Relaxed surfaces of MgHf14N14Cl14 (R-3)

Miller indices refer to the conventional cell with roughly a = 9.4 Å, c = 28.0 Å. A slab's termination, or an adsorbate's site, needn't be the most stable one. Unless it was free, the lattice is the bulk crystal's, which may come from another functional.

A (0001) slab (14 Cl, 14 Hf, 1 Mg and 14 N atoms), relaxed in r2SCAN with the first 22 atoms held:
43
Lattice="9.5199 0 0 -4.76 8.2445 0 0 0 23.018" pbc="T T F"
Mg 0 0 6.16
Cl 1.99 0.37 7.789
Cl 8.205 1.539 7.789
Cl 4.085 6.336 7.789
Cl 4.76 2.748 7.928
Cl 1.371 3.906 7.919
Cl -2.062 5.104 7.919
Cl 0.692 7.478 7.919
Hf 0 5.496 9.727
Hf 4.16 0.787 9.766
Hf 0.674 1.962 9.776
Hf 6.758 3.209 9.766
Hf 3.362 4.248 9.766
Hf -3.398 6.68 9.776
Hf 2.724 7.847 9.776
N 0 0 10.146
N 6.201 1.214 10.135
N 2.711 2.267 10.135
N -0.697 3.527 10.126
N 5.368 4.763 10.135
N 2.054 5.878 10.126
N -1.357 7.084 10.126
N 4.125 0.78 11.88
N 0.669 1.963 11.886
N 6.781 3.183 11.88
N 3.373 4.282 11.88
N 0 5.496 11.856
N -3.395 6.683 11.886
N 2.725 7.843 11.886
Hf 0 0 12.315
Hf 6.145 1.194 12.311
Hf 2.721 2.325 12.311
Hf -0.687 3.548 12.294
Hf 5.413 4.725 12.311
Hf 2.031 5.876 12.294
Hf -1.344 7.066 12.294
Cl 2.053 0.396 14.106
Cl 8.15 1.58 14.106
Cl 4.76 2.748 14.112
Cl 1.346 3.925 14.103
Cl -2.034 5.117 14.103
Cl 4.077 6.268 14.106
Cl 0.688 7.448 14.103

A (0001) slab with O added as an adsorbate (14 Cl, 14 Hf, 1 Mg, 14 N and 1 O atoms), relaxed in r2SCAN with the first 35 atoms held:
44
Lattice="9.5199 0 0 -4.76 8.2445 0 0 0 23.018" pbc="T T F"
Cl 2.054 0.387 6.402
Cl 8.158 1.585 6.402
Cl 4.76 2.748 6.403
Cl 1.344 3.921 6.387
Cl -2.036 5.12 6.387
Cl 4.068 6.272 6.402
Cl 0.692 7.448 6.387
Hf 0 0 8.194
Hf 6.151 1.213 8.198
Hf 2.735 2.311 8.198
Hf -0.672 3.55 8.203
Hf 5.394 4.72 8.198
Hf 2.021 5.887 8.203
Hf -1.349 7.052 8.203
N 4.152 0.733 8.62
N 0.697 1.969 8.61
N 6.809 3.229 8.62
N 3.319 4.282 8.62
N 0 5.496 8.63
N -3.403 6.657 8.61
N 2.706 7.863 8.61
N 0 0 10.372
N 6.201 1.214 10.383
N 2.711 2.267 10.383
N -0.697 3.527 10.392
N 5.368 4.763 10.383
N 2.054 5.878 10.392
N -1.357 7.084 10.392
Hf 0.674 1.962 10.742
Hf -3.398 6.68 10.742
Hf 2.724 7.847 10.742
Hf 4.16 0.787 10.752
Hf 6.758 3.209 10.752
Hf 3.362 4.248 10.752
Hf 0 5.496 10.791
Cl 4.76 2.748 12.567
Cl 1.372 3.906 12.575
Cl -2.063 5.103 12.575
Cl 0.691 7.479 12.575
Cl 1.979 0.368 12.701
Cl 8.213 1.529 12.703
Cl 4.089 6.348 12.702
Mg 0.002 -0.001 14.27
O -4.741 8.237 16.059

A (0001) slab with O added as an adsorbate (14 Cl, 14 Hf, 1 Mg, 14 N and 1 O atoms), relaxed in r2SCAN with the first 22 atoms held:
44
Lattice="9.5199 0 0 -4.76 8.2445 0 0 0 23.018" pbc="T T F"
Mg 0 0 6.16
Cl 1.99 0.37 7.789
Cl 8.205 1.539 7.789
Cl 4.085 6.336 7.789
Cl 4.76 2.748 7.928
Cl 1.371 3.906 7.919
Cl -2.062 5.104 7.919
Cl 0.692 7.478 7.919
Hf 0 5.496 9.727
Hf 4.16 0.787 9.766
Hf 0.674 1.962 9.776
Hf 6.758 3.209 9.766
Hf 3.362 4.248 9.766
Hf -3.398 6.68 9.776
Hf 2.724 7.847 9.776
N 0 0 10.146
N 6.201 1.214 10.135
N 2.711 2.267 10.135
N -0.697 3.527 10.126
N 5.368 4.763 10.135
N 2.054 5.878 10.126
N -1.357 7.084 10.126
N 4.126 0.809 11.842
N 0.649 1.949 11.84
N -3.275 6.694 11.799
N 6.778 3.197 11.853
N 3.312 4.24 11.904
N 0.043 5.489 11.875
N 2.65 7.859 11.905
Hf 6.136 1.226 12.339
Hf 2.679 2.305 12.333
Hf -0.679 3.561 12.306
Hf 5.364 4.803 12.337
Hf -1.284 7.049 12.302
Hf 4.737 8.142 12.34
Hf 2.292 5.925 12.89
O 4.257 6.312 13.218
Cl 1.992 0.35 14.086
Cl 8.119 1.532 14.105
Cl 4.736 2.802 14.117
Cl 1.188 3.68 14.133
Cl -2.078 5.127 14.099
Cl 0.482 7.63 14.14
Cl 2.709 5.973 15.366
